Relaxed structures: amorphous SiO2/HfO2 with an oxide layer of 50% Ho and 50% Sc

Each slab has the added oxide between SiO2 below and HfO2 above. Learned potentials melted, quenched and relaxed it. DFT then relaxed only its middle, for up to 12 steps.

A slab (Hf24Ho4O108Sc4Si24), relaxed in r2SCAN:
164
Lattice="10.5 0 0 0 10.5 0 0 0 29" pbc="T T F"
O 0.076 7.246 5.18
O 2.615 6.814 5.356
O 7.717 6.801 5.709
O 5.443 2.107 5.846
O 3.907 4.44 5.76
O 1.752 9.341 5.822
O 6.523 4.466 5.897
Si 1.427 7.761 5.931
O 3.986 0.092 6.006
O 5.176 6.732 5.998
Si 9.23 7.217 6.109
Si 3.738 6.014 6.188
O 6.92 10.473 6.192
Si 5.208 3.607 6.323
O 9.103 8.836 6.295
Si 5.449 0.635 6.526
Si 6.545 5.991 6.465
Si 2.524 10.424 6.753
O 1.488 1.186 6.979
Si 8.323 10.082 6.962
O 9.348 0.839 7.164
O 10.342 3.313 7.193
O 9.539 5.99 7.153
O 1.266 7.563 7.548
Si 0.108 1.765 7.674
O 3.376 6.123 7.773
O 5.057 3.62 7.94
Si 10.142 4.735 7.974
O 5.37 0.556 8.145
O 6.45 5.825 8.116
O 2.964 9.984 8.272
O 7.96 9.428 8.389
Si 2.001 6.512 8.544
O 1.083 5.178 8.584
Si 5.653 4.68 9.003
Si 4.172 0.146 9.151
O 0.213 1.796 9.266
O 9.334 4.596 9.379
O 3.714 1.666 9.7
O 7.262 1.189 9.768
O 6.851 3.847 9.793
Si 7.912 10.169 9.89
O 2.241 7.024 10.049
O 4.392 4.502 10.082
O 4.587 9.6 10.281
O 9.409 10.415 10.494
Si 4.026 2.956 10.632
Si 0.122 0.988 10.674
Si 6.893 2.478 10.663
Si 9.924 5.171 10.775
O 10.194 6.8 10.878
O 7.043 9.3 10.935
O 1.516 0.447 11.174
O 1.002 4.855 11.186
Si 1.29 6.481 11.25
O 5.432 2.507 11.423
Si 5.521 9.111 11.551
O 10.353 2.158 11.852
O 3.121 3.083 11.939
O 9.02 4.565 11.944
O 5.346 7.475 11.869
O 7.786 2.354 11.988
Si 9.143 3.032 12.49
O 1.832 6.919 12.678
Sc 2.173 1.435 12.775
O 5.137 9.924 12.854
O 6.439 5.343 13.254
Si 5.413 6.604 13.252
Sc 4.893 3.549 13.39
O 3.99 5.701 13.538
O 2.376 10.13 13.624
Si 2.505 6.29 14.036
O 9.181 3.216 14.069
O 3.768 2.299 14.415
O 0.955 1.492 14.504
O 5.554 7.639 14.485
O 1.573 5.161 14.724
O 6.235 3.16 14.841
Ho 4.175 9.406 14.75
Hf 7.722 4.685 14.896
Si 1.337 10.428 14.869
O 8.725 6.72 15.009
O 2.552 7.533 15.06
O 0.096 9.45 15.051
Ho 0.491 3.428 15.451
Ho 0.358 7.475 15.827
O 5.612 0.119 15.965
Sc 4.913 2.045 15.992
Ho 7.151 7.555 16.019
O 6.387 5.483 16.116
O 2.454 10.333 16.063
O 9.314 4.52 16.175
O 0.902 3.636 17.63
O 4.28 3.675 17.561
O 7.726 9.012 17.588
O 0.744 6.183 17.717
O 0.55 8.856 17.66
O 4.228 9.007 17.723
O 4.189 1.085 17.847
O 0.628 0.918 17.866
O 7.739 1.001 17.91
O 4.152 6.215 17.882
O 7.842 6.397 17.882
O 7.638 3.824 17.973
Hf 5.936 10.258 18.04
Hf 5.929 4.976 18.114
Hf 2.424 10.153 18.095
Hf 9.427 4.932 18.166
Hf 2.492 4.994 18.203
Hf 9.442 10.205 18.218
Hf 0.754 2.307 19.343
Hf 4.195 7.643 19.326
Hf 4.213 2.376 19.397
Hf 7.683 2.37 19.39
Sc 0.675 7.576 19.382
Hf 7.737 7.66 19.427
O 9.551 3.446 19.526
O 2.434 8.703 19.497
O 5.986 8.753 19.487
O 2.499 3.518 19.58
O 5.87 3.504 19.62
O 9.397 8.812 19.629
O 2.446 0.957 19.776
O 5.927 0.967 19.781
O 9.474 0.97 19.837
O 2.444 6.173 19.81
O 5.976 6.223 19.774
O 9.463 6.213 19.822
O 0.708 2.109 21.498
O 4.199 2.109 21.498
O 7.705 2.104 21.495
O 0.711 7.356 21.479
O 4.194 7.357 21.48
O 7.705 7.351 21.477
O 0.707 4.827 21.691
O 4.207 4.828 21.691
O 7.706 4.822 21.681
O 0.709 10.081 21.681
O 4.205 10.081 21.681
O 7.707 10.077 21.674
Hf 2.457 0.7 21.978
Hf 5.957 0.695 21.973
Hf 9.458 0.694 21.974
Hf 2.456 5.944 21.969
Hf 5.957 5.939 21.965
Hf 9.456 5.938 21.965
Hf 0.706 3.357 23.085
Hf 4.206 3.358 23.084
Hf 7.706 3.355 23.081
Hf 0.708 8.604 23.065
Hf 4.205 8.606 23.066
Hf 7.707 8.603 23.06
O 2.455 7.312 23.444
O 5.955 7.31 23.431
O 9.458 7.307 23.433
O 2.455 2.062 23.46
O 5.957 2.059 23.451
O 9.456 2.057 23.453
O 2.456 4.506 23.504
O 5.96 4.504 23.503
O 9.453 4.502 23.502
O 9.455 9.747 23.491
O 2.457 9.754 23.497
O 5.959 9.75 23.492

A slab (Hf24Ho4O108Sc4Si24), relaxed in r2SCAN:
164
Lattice="10.5 0 0 0 10.5 0 0 0 29" pbc="T T F"
O 3.287 2.171 5.336
O 3.533 9.895 5.28
O 1.272 0.677 5.369
O 3.229 7.18 5.63
O 9.991 2.781 5.723
O 2.45 4.68 5.847
Si 2.821 0.724 5.883
O 5.011 3.895 6.024
O 9.232 0.253 6.072
Si 0.002 1.269 6.13
O 7.404 2.807 6.18
Si 3.462 3.5 6.243
Si 3.416 8.642 6.311
Si 2.376 6.126 6.541
Si 8.826 3.444 6.651
O 0.836 6.633 6.703
O 8.62 5.064 6.75
Si 6.089 3.212 7.027
O 1.993 8.897 7.107
O 4.726 8.61 7.244
O 7.237 9.408 7.198
O 6.768 6.92 7.444
Si 8.752 9.887 7.372
O 3.221 0.674 7.49
O 9.786 8.64 7.544
Si 0.744 7.982 7.633
O 0.48 1.343 7.69
O 5.498 1.942 7.85
O 3.233 3.182 7.842
Si 7.53 5.58 7.866
Si 6.188 8.374 7.862
O 6.457 4.384 8.079
O 3.021 6.167 8.056
O 9.069 2.975 8.193
Si 3.953 1.817 8.391
O 8.807 0.345 8.691
Si 9.789 1.639 8.75
O 1.106 7.452 9.18
O 8.272 5.855 9.307
Si 2.459 6.575 9.508
O 6.011 8.445 9.475
O 3.666 1.947 9.964
O 3.941 9.972 10.023
O 10.456 1.942 10.15
O 3.616 7.444 10.182
Si 4.695 8.59 10.413
O 2.338 5.344 10.604
Si 8.275 6.409 10.808
O 8.556 8.014 10.831
Si 3.966 0.749 10.989
O 5.483 0.97 11.541
O 6.824 6.153 11.518
O 9.515 5.777 11.725
O 9.703 10.265 11.783
Ho 0.577 1.296 11.975
O 5.002 8.669 11.981
Si 8.945 8.947 12.097
O 2.86 0.717 12.175
Si 2.732 5.421 12.19
O 4.293 5.822 12.446
Si 5.893 5.895 12.834
O 1.537 6.401 12.773
Si 10.426 6.407 12.922
Si 5.794 1.614 12.974
O 7.307 2.095 13.043
O 2.53 4.074 13.119
O 9.889 7.953 13.086
O 4.693 2.748 13.25
O 9.994 2.676 13.181
O 7.705 9.079 13.156
O 6.511 4.624 13.587
Sc 5.799 8.969 13.674
Si 8.651 2.317 13.926
O 6.138 7.041 13.988
O 5.345 0.48 14.082
O 1.024 0.056 14.197
Sc 2.937 0.352 14.213
Si 3.573 3.427 14.209
O 9.95 5.893 14.402
O 8.774 0.984 14.823
Ho 8.253 7.514 14.755
O 2.831 2.246 15.088
O 8.376 3.46 15.078
O 4.366 4.394 15.216
Hf 6.365 4.146 15.515
O 3.711 9.624 15.557
Hf 10.238 0.085 15.665
O 6.727 9.155 15.863
Sc 9.628 4.701 15.963
O 9.354 8.91 16.017
O 7.706 5.746 16.103
Sc 5.441 0.229 16.166
O 6.36 2.135 16.216
O 1.07 0.449 17.179
O 0.83 4.36 17.182
Ho 2.332 2.351 17.44
Ho 2.584 9.199 17.548
O 8.963 0.638 17.561
O 3.877 0.73 17.565
O 3.723 7.237 17.631
O 1.163 7.464 17.583
Hf 7.904 9.176 17.58
O 6.272 4.242 17.651
O 8.795 3.924 17.757
O 3.482 4.142 17.774
O 8.96 7.319 17.836
Hf 7.508 2.211 17.962
Hf 2.252 5.781 17.996
O 6.469 0.17 18.112
Hf 7.504 5.882 18.245
O 6.538 7.79 18.293
O 0.841 2.307 19.105
Hf 10.295 0.531 19.18
Hf 4.866 4.041 19.215
Hf 10.206 3.984 19.236
Hf 10.383 7.611 19.213
Hf 4.861 0.705 19.294
Hf 4.841 7.387 19.251
O 0.965 9.372 19.324
O 6.112 2.36 19.375
O 0.854 5.716 19.468
O 3.942 9.283 19.535
O 6.014 5.72 19.622
O 8.879 9.317 19.57
O 8.837 2.217 19.7
O 3.592 2.28 19.691
O 3.498 5.778 19.723
O 8.811 5.632 19.757
O 4.748 0.514 21.348
O 4.749 4.011 21.348
O 4.75 7.513 21.344
O 10 0.504 21.362
O 10.002 4.005 21.364
O 10.001 7.508 21.365
O 2.221 0.508 21.543
O 2.224 4.011 21.546
O 2.221 7.511 21.542
O 7.474 0.517 21.555
O 7.476 4.014 21.553
O 7.478 7.515 21.553
Hf 3.341 2.26 21.829
Hf 8.592 2.264 21.849
Hf 3.34 5.763 21.829
Hf 8.593 5.763 21.849
Hf 3.34 9.261 21.827
Hf 8.592 9.266 21.847
Hf 0.759 0.506 22.942
Hf 6 0.516 22.936
Hf 0.761 4.007 22.944
Hf 6.002 4.015 22.936
Hf 0.76 7.508 22.944
Hf 6.002 7.515 22.933
O 4.711 2.267 23.305
O 9.969 2.257 23.317
O 4.709 5.768 23.303
O 9.965 5.756 23.322
O 4.709 9.265 23.301
O 9.965 9.264 23.321
O 1.911 2.257 23.361
O 7.152 2.267 23.371
O 1.907 5.762 23.361
O 7.149 5.765 23.366
O 1.909 9.255 23.361
O 7.149 9.267 23.367

A slab (Hf24Ho4O108Sc4Si24), relaxed in r2SCAN:
164
Lattice="10.5 0 0 0 10.5 0 0 0 29" pbc="T T F"
O 6.418 1.572 5.408
O 6.151 4.342 5.434
O 4.098 6.416 5.409
O 1.29 6.825 5.453
O 8.534 3.008 5.581
O 9.166 7.465 5.553
O 7.341 9.453 5.715
O 0.769 2.7 5.98
Si 6.956 3.012 5.977
O 10.021 4.987 6.043
Si 5.498 5.743 6.041
O 6.619 6.899 5.985
O 4.811 10.078 5.973
Si 2.75 7.057 6.148
Si 6.309 0.128 6.167
Si 10.364 6.546 6.183
Si 7.791 7.989 6.268
O 2.642 0.963 6.438
Si 9.867 3.431 6.388
O 2.774 8.665 6.379
Si 3.431 10.082 6.802
Si 2.055 2.389 6.936
O 3.116 3.634 6.957
O 5.06 5.32 7.548
O 2.64 6.227 7.542
O 6.863 2.955 7.611
O 6.517 0.387 7.752
O 10.346 6.828 7.794
Si 3.524 4.917 7.901
O 8.091 8.083 7.875
O 9.66 3.035 7.963
O 3.594 10.123 8.408
O 1.585 2.335 8.494
Si 6.589 1.735 8.638
Si 9.029 7.041 8.715
O 8.13 5.674 8.889
Si 0.175 2.609 9.208
O 5.119 2.153 9.285
O 3.514 4.513 9.428
O 1.192 9.682 9.395
Si 2.795 9.438 9.65
O 7.647 1.613 9.826
O 3.44 7.999 9.851
O 10.333 1.223 9.964
Si 4.54 3.42 10.106
O 9.608 7.553 10.126
O 5.844 4.41 10.327
Si 7.357 5.192 10.337
O 0.74 3.631 10.4
Si 0.958 0.227 10.727
O 8.263 9.651 10.704
Sc 4.622 6.833 10.813
Si 7.594 0.573 11.063
O 6.808 6.549 11.095
O 2.666 10.37 11.06
O 3.455 2.846 11.203
O 8.304 4.287 11.238
O 6.025 0.168 11.269
Si 9.425 8.666 11.253
Si 1.819 3.113 11.523
O 0.076 9.734 11.734
O 3.441 5.817 11.878
O 1.281 1.607 11.952
O 5.124 8.239 12.159
O 8.187 1.249 12.411
Si 5.617 9.717 12.522
O 0.811 6.322 12.698
O 8.953 7.994 12.657
Sc 8.283 3.282 12.944
O 1.889 3.998 12.87
Si 2.223 5.637 12.894
Sc 6.99 7.277 13.031
O 4.701 0.162 13.447
Ho 2.733 0.834 13.475
O 6.887 9.374 13.478
Ho 8.958 10.021 14
O 8.052 5.684 14.059
O 6.612 3.262 14.196
O 9.657 3.013 14.28
O 2.781 6.229 14.338
O 5.612 6.424 14.283
Ho 10.057 6.79 14.315
O 0.506 8.87 14.315
Ho 5.866 1.312 14.98
O 3.663 2.071 14.988
Si 4.191 6.381 15.109
Hf 6.729 4.871 15.341
O 7.882 0.898 15.364
O 8.59 8.315 15.405
O 2.444 10.342 15.42
O 10.451 0.533 15.517
Si 0.955 9.739 15.583
O 4.449 4.852 15.708
Hf 9.261 2.192 15.969
O 4.236 7.567 16.181
O 8.209 3.957 16.525
O 10.058 6.245 16.579
O 4.949 0.084 16.728
Hf 3.411 1.296 16.761
O 0.685 8.854 16.922
O 5.519 2.743 17.216
Hf 9.157 8.023 17.225
O 6.163 5.684 17.314
O 0.044 3.035 17.366
Sc 4.917 8.749 17.584
Hf 4.305 4.472 17.673
O 1.818 0.793 17.829
O 2.971 2.988 18.008
Hf 9.494 4.826 17.956
O 7.053 8.864 18.051
O 8.127 1.409 18.232
O 2.922 5.776 18.225
O 3.054 8.872 18.54
O 8.549 6.637 18.57
O 9.513 9.502 18.576
Hf 1.058 9.693 18.816
Hf 1.177 2.585 18.917
Hf 6.685 2.628 18.855
Hf 6.742 6.061 19.14
O 7.876 4.287 19.163
Hf 7.763 10.21 19.262
O 0.29 4.342 19.51
O 5.349 4.409 19.497
Hf 2.855 7.14 19.517
O 5.153 7.507 19.48
O 6.01 0.88 19.618
O 0.93 7.808 19.621
O 0.289 0.94 19.669
O 3.864 2.643 21.193
O 9.114 2.643 21.196
O 3.864 6.145 21.193
O 9.114 6.144 21.195
O 3.865 9.643 21.192
O 9.115 9.641 21.195
O 1.142 2.64 21.395
O 6.393 2.642 21.391
O 1.142 6.139 21.393
O 6.393 6.141 21.39
O 1.143 9.64 21.392
O 6.393 9.642 21.389
Hf 0.031 0.888 21.68
Hf 5.282 0.893 21.677
Hf 0.03 4.389 21.681
Hf 5.281 4.393 21.676
Hf 0.03 7.889 21.68
Hf 5.28 7.892 21.675
Hf 2.618 2.639 22.78
Hf 7.867 2.64 22.78
Hf 2.618 6.139 22.78
Hf 7.867 6.141 22.78
Hf 2.619 9.638 22.779
Hf 7.866 9.641 22.779
O 3.915 0.891 23.149
O 3.913 4.391 23.148
O 1.473 0.888 23.205
O 6.722 0.892 23.202
O 9.164 0.89 23.153
O 1.472 4.39 23.208
O 6.722 4.393 23.204
O 9.163 4.393 23.154
O 1.474 7.889 23.205
O 3.914 7.892 23.151
O 6.722 7.892 23.202
O 9.163 7.892 23.155

A slab (Hf24Ho4O108Sc4Si24), relaxed in r2SCAN:
164
Lattice="10.5 0 0 0 10.5 0 0 0 29" pbc="T T F"
O 2.559 4.74 5.292
O 4.433 6.752 5.306
O 5.259 4.156 5.362
O 10.474 4.151 5.629
Si 4.066 5.213 5.74
O 2.59 8.597 5.738
O 5.955 1.586 5.846
O 5.133 9.379 5.801
O 7.864 3.404 6.039
O 10.284 9.016 6.017
Si 4.122 8.143 6.145
Si 6.244 3.152 6.226
Si 1.242 4.993 6.244
O 0.971 6.608 6.275
O 7.634 10.082 6.303
Si 1.165 8.214 6.446
Si 6.064 0.06 6.46
Si 9.262 3.897 6.704
Si 8.955 9.348 6.942
O 3.843 5.244 7.339
O 9.126 5.378 7.346
O 8.441 7.936 7.516
O 4.256 7.725 7.743
O 5.896 3.523 7.772
O 1.379 4.453 7.795
O 9.848 2.943 7.918
O 5.434 0.229 7.96
O 1.408 8.662 7.979
O 6.817 6.023 8.119
Si 8.358 6.497 8.196
O 9.446 10.3 8.156
Si 3.867 6.323 8.533
O 1.444 0.5 8.793
Si 6.134 4.733 8.833
Si 0.435 9.756 8.809
Si 0.545 3.571 8.893
Si 5.181 0.515 9.535
O 3.89 1.517 9.469
O 4.836 5.38 9.543
O 2.577 6.381 9.452
O 8.891 6.645 9.71
Si 2.339 1.341 9.832
O 1.594 2.768 9.785
O 10.45 4.577 10.03
O 7.071 4.253 10.05
O 6.447 1.287 10.216
O 0.055 9.23 10.298
O 4.822 9.702 10.403
Si 9.791 5.831 10.774
Sc 3.361 5.71 11.124
O 2.266 0.652 11.259
O 4.393 7.248 11.349
O 0.299 6.896 11.496
Si 7.447 4.204 11.608
Si 0.002 8.504 11.744
Si 4.979 8.678 11.698
Si 7.018 1.34 11.751
O 8.013 2.693 11.902
O 8.795 5.122 11.89
O 6.594 8.529 11.914
O 8.098 0.178 12.034
O 2.359 4.734 12.471
O 6.227 4.466 12.611
O 9.135 8.472 12.597
Si 1.639 0.515 12.727
O 1.131 9.305 12.678
O 5.854 1.318 12.817
Si 7.724 9.278 12.785
O 0.473 1.548 12.995
O 4.24 9.137 13.044
Ho 9.79 3.264 13.522
O 2.774 0.432 13.842
Si 2.299 5.111 14.034
Si 6.418 4.519 14.293
O 2.888 6.643 14.291
O 7.205 9.488 14.305
Ho 4.933 0.298 14.448
O 0.659 4.888 14.403
Hf 2.387 8.683 14.421
O 8.016 4.249 14.568
O 5.92 6.001 14.638
O 3.179 4.143 14.95
O 5.756 3.314 15.195
O 9.536 2.21 15.308
O 0.744 7.68 15.367
O 3.995 8.918 15.586
O 1.34 10.068 15.621
Sc 4.675 6.745 15.888
Hf 0.02 5.861 16.108
O 4.191 1.174 16.43
Hf 0.449 1.292 16.361
Ho 7.643 9.164 16.446
Ho 7.739 2.921 16.548
Hf 3.949 3.254 16.555
O 6.899 0.662 16.855
O 1.899 2.596 16.934
O 9.562 10.278 16.971
O 4.867 5.179 17.122
O 1.572 5.598 17.109
O 9.387 7.456 17.094
O 6.06 7.648 17.106
O 9.301 4.691 17.244
Hf 0.635 8.803 17.167
Sc 3.32 9.942 17.303
O 2.406 8.222 17.681
O 5.626 2.848 17.845
O 1.582 0.31 17.921
O 9.378 2.155 17.975
Hf 5.736 0.981 18.537
O 4.904 9.63 18.485
O 3.457 3.796 18.737
O 7.663 9.038 18.785
Hf 9.174 0.273 19.014
Hf 2.051 2.066 19.005
O 7.406 4.037 18.973
Hf 5.454 4.599 18.99
Sc 2.089 5.382 19.001
Hf 5.747 7.937 19.033
Hf 9.407 3.964 19.1
Hf 9.067 7.461 19.097
O 10.3 8.989 19.106
O 0.897 3.731 19.282
O 3.867 1.293 19.511
O 0.104 6.201 19.529
O 4.266 6.435 19.484
O 7.403 1.129 19.613
O 7.24 6.582 19.591
O 0.298 1.218 19.736
O 2.123 5.01 21.22
O 5.625 5.01 21.221
O 9.126 5.01 21.219
O 2.125 10.259 21.222
O 5.623 10.259 21.222
O 9.126 10.259 21.222
O 2.125 2.284 21.414
O 5.625 2.285 21.416
O 9.122 2.285 21.414
O 2.124 7.536 21.412
O 5.624 7.536 21.415
O 9.124 7.536 21.414
Hf 0.373 1.17 21.704
Hf 3.874 1.17 21.705
Hf 7.373 1.171 21.705
Hf 0.373 6.42 21.702
Hf 3.873 6.421 21.703
Hf 7.373 6.421 21.703
Hf 2.125 3.756 22.803
Hf 5.625 3.757 22.803
Hf 9.124 3.757 22.803
Hf 2.124 9.006 22.804
Hf 5.625 9.007 22.805
Hf 9.125 9.006 22.805
O 0.373 2.609 23.226
O 3.874 2.609 23.229
O 7.373 2.608 23.232
O 7.376 5.05 23.176
O 0.373 5.051 23.177
O 3.873 5.05 23.177
O 0.374 7.858 23.228
O 3.873 7.858 23.229
O 7.375 7.858 23.23
O 0.375 10.301 23.179
O 3.874 10.3 23.18
O 7.374 10.299 23.179

A slab (Hf24Ho4O108Sc4Si24), relaxed in r2SCAN:
164
Lattice="10.5 0 0 0 10.5 0 0 0 29" pbc="T T F"
O 8.712 0.802 5.253
O 3.571 0.845 5.42
O 0.924 1.578 5.367
O 3.072 6.178 5.408
O 9.361 3.34 5.495
O 2.744 3.464 5.508
O 8.337 8.736 5.694
O 6.132 10.405 5.651
Si 9.87 1.815 5.832
O 0.664 5.128 5.816
Si 2.43 1.911 5.936
O 8.807 6.131 5.904
O 4.128 8.732 5.878
Si 7.721 10.218 5.996
Si 2.249 4.91 6.057
Si 9.651 4.77 6.238
Si 4.583 10.281 6.178
Si 3.612 7.319 6.465
Si 8.448 7.494 6.734
O 4.711 6.505 7.343
O 9.931 1.533 7.436
O 7.008 7.413 7.428
O 2.352 7.602 7.474
O 2.51 1.845 7.564
O 7.852 10.403 7.609
O 2.392 4.998 7.682
O 4.439 0.126 7.78
O 9.295 4.494 7.811
O 9.434 7.773 8.012
O 7.606 2.42 8.105
O 6.715 4.896 8.193
Si 6.062 6.389 8.203
Si 8.604 1.15 8.29
Si 2.115 6.365 8.513
Si 3.667 1.329 8.582
Si 7.96 3.932 8.563
O 4.771 2.489 8.958
O 0.942 9.201 9.06
O 0.683 6.529 9.235
Si 10.414 7.955 9.218
O 2.838 0.576 9.704
O 5.855 6.994 9.653
O 9.188 0.991 9.791
O 3.103 6.484 9.818
O 8.226 4.041 10.177
Si 1.838 9.915 10.21
O 9.53 8.223 10.519
O 0.798 2.554 10.738
Si 4.458 2.714 10.676
O 3.289 3.887 10.735
O 2.833 8.861 10.882
Si 10.246 1.294 11.02
O 0.781 0.05 11.238
Si 6.005 6.876 11.234
Si 3.102 7.295 11.22
O 5.702 2.228 11.563
Si 2.102 3.039 11.601
Si 7.959 4.748 11.631
O 6.436 5.368 11.606
O 7.137 7.934 11.719
O 3.284 1.828 11.752
O 8.95 6.045 11.841
Si 8.746 7.648 11.778
O 4.603 7.277 11.895
O 9.393 1.423 12.349
O 2.163 6.892 12.45
O 8.089 3.826 12.91
O 1.664 3.553 13.023
O 9.295 8.494 13.03
Ho 4.694 0.885 13.091
Sc 7.955 1.984 13.481
O 3.115 9.818 13.648
Sc 2.545 7.705 14.175
O 7.693 10.338 14.345
Si 8.564 8.977 14.401
O 5.901 1.848 14.604
O 0.935 0.748 14.734
Si 2.461 0.206 14.824
O 3.334 1.604 14.843
O 7.704 7.708 14.926
Ho 1.091 3.011 14.983
O 5.402 4.813 15.226
O 8.788 2.213 15.296
O 1.211 6.79 15.34
O 4.266 7.699 15.27
O 9.822 8.949 15.467
Sc 6.139 6.541 15.632
Hf 4.618 3.176 15.796
Sc 9.608 6.724 15.801
O 2.714 4.182 15.892
O 10.397 4.558 16.031
O 2.381 9.715 16.128
O 7.924 5.591 16.238
Ho 7.03 0.773 16.33
Hf 8.525 3.74 16.545
Hf 0.148 0.065 16.565
Hf 1.668 5.586 16.966
O 6.709 2.846 17.11
Hf 3.886 8.443 17.105
O 0.559 1.98 17.189
O 5.519 9.939 17.306
O 8.798 10.498 17.355
O 5.511 7.051 17.522
O 4.237 2.735 17.672
O 10.287 6.559 17.688
O 2.773 6.995 17.759
O 0.592 9.814 18.326
O 8.932 3.13 18.399
O 1.911 4.18 18.609
O 3.371 9.786 18.776
Hf 0.321 2.893 19.038
O 7.776 8.028 19.15
O 7.247 0.624 19.333
O 7.598 5.334 19.266
Hf 6.102 6.649 19.331
Hf 8.931 9.91 19.297
Hf 5.411 10.24 19.274
Ho 6.996 3.054 19.43
Hf 3.542 3.229 19.374
Hf 9.31 6.518 19.422
O 2.093 1.739 19.639
Hf 1.794 10.325 19.783
O 5.023 4.702 19.856
O 10.148 1.091 19.985
O 4.89 1.575 19.979
O 10.23 4.794 19.997
O 5.196 8.36 20.009
O 10.158 8.348 20.066
O 3.486 3.075 21.601
O 8.74 3.093 21.6
O 3.491 6.564 21.607
O 8.743 6.592 21.599
O 3.485 10.087 21.61
O 8.738 10.082 21.608
O 0.763 3.086 21.802
O 6.015 3.084 21.788
O 0.77 6.587 21.799
O 6.016 6.58 21.79
O 0.764 10.083 21.815
O 6.01 10.085 21.804
Hf 4.894 1.335 22.091
Hf 10.151 1.336 22.093
Hf 4.895 4.83 22.085
Hf 10.15 4.838 22.086
Hf 4.902 8.329 22.088
Hf 10.15 8.333 22.098
Hf 2.235 3.082 23.189
Hf 7.479 3.088 23.181
Hf 2.234 6.578 23.192
Hf 7.484 6.583 23.181
Hf 2.235 10.082 23.198
Hf 7.482 10.085 23.189
O 1.084 1.336 23.623
O 3.525 1.335 23.567
O 6.332 1.341 23.614
O 8.771 1.342 23.555
O 1.081 4.836 23.619
O 3.524 4.821 23.561
O 6.329 4.835 23.61
O 8.771 4.843 23.552
O 1.086 8.328 23.628
O 3.526 8.325 23.555
O 6.335 8.331 23.612
O 8.774 8.335 23.564

A slab (Hf24Ho4O108Sc4Si24), relaxed in r2SCAN:
164
Lattice="10.5 0 0 0 10.5 0 0 0 29" pbc="T T F"
O 4.519 5.859 5.266
O 6.736 7.377 5.405
O 4.384 8.617 5.368
O 4.951 3.143 5.601
O 8.844 5.83 5.743
O 5.227 0.574 5.803
Si 5.155 7.275 5.789
O 8.979 3.137 5.942
O 2.621 10.382 6.055
O 0.638 4.596 6.2
Si 4.517 4.554 6.257
Si 8.043 7.101 6.34
Si 4.161 9.939 6.274
O 8.569 0.456 6.449
O 9.036 8.365 6.402
O 1.422 2.11 6.51
Si 9.541 4.578 6.459
Si 5.426 1.963 6.618
Si 8.461 1.982 6.964
O 3.075 4.313 6.95
Si 1.598 0.597 7.091
Si 1.624 3.633 7.064
O 6.899 2.22 7.183
Si 9.264 9.726 7.238
O 0.322 10.137 7.283
O 5.689 4.797 7.364
O 5.017 7.252 7.415
O 7.51 6.721 7.837
O 4.37 9.854 7.914
O 4.508 1.939 7.972
O 9.303 4.631 8.092
Si 6.006 6.187 8.136
O 9.339 2.092 8.345
O 2.257 0.732 8.569
O 1.1 3.578 8.617
O 8.564 9.489 8.706
Si 3.866 0.668 8.755
Si 10.008 3.449 8.977
O 5.693 5.935 9.664
Si 8.923 9.463 10.254
O 3.938 0.678 10.387
O 10.102 3.663 10.588
O 10.199 10.418 10.639
O 9.159 7.954 10.834
O 1.993 2.468 10.99
O 7.7 10.149 11.079
Si 5.436 5.436 11.163
O 5.289 3.893 11.492
Si 2.909 1.238 11.573
Si 0.762 3.261 11.709
O 4.221 6.364 11.7
O 6.783 5.893 11.947
Si 0.135 0.453 12.102
O 1.741 0.194 12.199
Si 9.19 7.597 12.433
O 10.431 2.039 12.492
Sc 5.681 2.349 12.676
Si 7.792 10.035 12.697
O 3.851 1.686 12.77
O 1.235 4.229 12.883
O 9.124 6.041 12.918
O 0.115 8.101 12.958
O 7.926 3.631 13.09
Si 7.689 5.225 13.089
O 7.944 8.46 13.073
O 6.663 0.517 13.249
Si 3.93 6.87 13.204
O 9.403 10.498 13.164
O 2.488 7.554 13.282
O 4.987 8.057 13.576
O 3.97 5.562 14.194
Si 1.148 7.74 14.169
Ho 9.207 2.545 14.592
O 7.235 5.712 14.575
O 5.709 2.595 14.657
Sc 2.082 4.628 14.702
O 0.982 6.331 14.997
Si 4.999 8.819 15.012
O 1.224 9.091 15.112
O 4.302 10.366 15.111
O 8.159 0.864 15.383
O 6.521 9.217 15.44
Hf 6.196 0.805 15.512
Ho 5.545 4.576 15.532
O 9.592 7.949 15.518
Sc 9.57 9.905 15.487
Ho 9.284 5.833 15.616
O 0.241 3.814 15.677
Sc 2.307 0.149 15.814
O 0.428 1.099 15.823
O 4.105 7.945 15.998
O 7.952 3.713 16.124
O 3.42 3.76 16.073
O 5.999 1.523 17.446
Hf 0.456 2.661 17.418
O 2.372 1.571 17.55
O 2.343 9.529 17.495
O 9.088 9.495 17.52
O 8.936 6.747 17.62
Ho 0.481 8.114 17.62
O 5.65 4.067 17.681
O 2.333 6.89 17.73
O 5.816 6.857 17.699
O 9.175 1.665 17.753
O 5.694 9.417 17.828
Hf 7.61 3.035 17.993
Hf 3.746 3.138 17.988
Hf 3.986 8.213 17.977
Hf 7.395 8.301 18.014
O 1.833 3.993 18.292
O 9.646 4.071 18.263
Hf 2.193 0.287 19.234
Hf 9.272 0.297 19.223
Hf 5.723 0.372 19.247
Hf 5.713 5.572 19.223
Hf 2.289 5.687 19.262
Hf 9.096 5.652 19.286
O 0.484 9.615 19.297
O 7.415 4.477 19.436
O 3.973 4.51 19.46
O 3.917 9.717 19.501
O 7.507 9.691 19.494
O 0.53 1.682 19.598
O 4.043 1.761 19.599
O 0.426 6.664 19.591
O 7.417 1.731 19.703
O 4.015 6.983 19.69
O 7.457 7.03 19.698
O 2.225 5.832 21.343
O 5.718 5.827 21.347
O 9.217 5.828 21.344
O 2.228 0.576 21.368
O 5.721 0.574 21.369
O 9.215 0.573 21.37
O 2.227 8.359 21.541
O 5.73 8.357 21.544
O 9.225 8.357 21.542
O 2.225 3.102 21.553
O 5.721 3.1 21.563
O 9.221 3.099 21.559
Hf 0.476 7.242 21.822
Hf 3.977 7.239 21.823
Hf 7.475 7.239 21.826
Hf 0.473 1.987 21.851
Hf 3.972 1.984 21.855
Hf 7.47 1.986 21.856
Hf 2.224 4.58 22.932
Hf 5.721 4.58 22.939
Hf 9.222 4.58 22.934
Hf 2.228 9.818 22.945
Hf 5.728 9.818 22.948
Hf 9.226 9.818 22.947
O 0.475 0.613 23.32
O 3.974 0.612 23.33
O 7.47 0.614 23.331
O 0.472 5.872 23.293
O 3.97 5.872 23.3
O 7.47 5.872 23.302
O 0.475 3.432 23.368
O 3.969 3.43 23.375
O 7.473 3.433 23.374
O 0.477 8.67 23.36
O 3.978 8.668 23.36
O 7.479 8.669 23.365
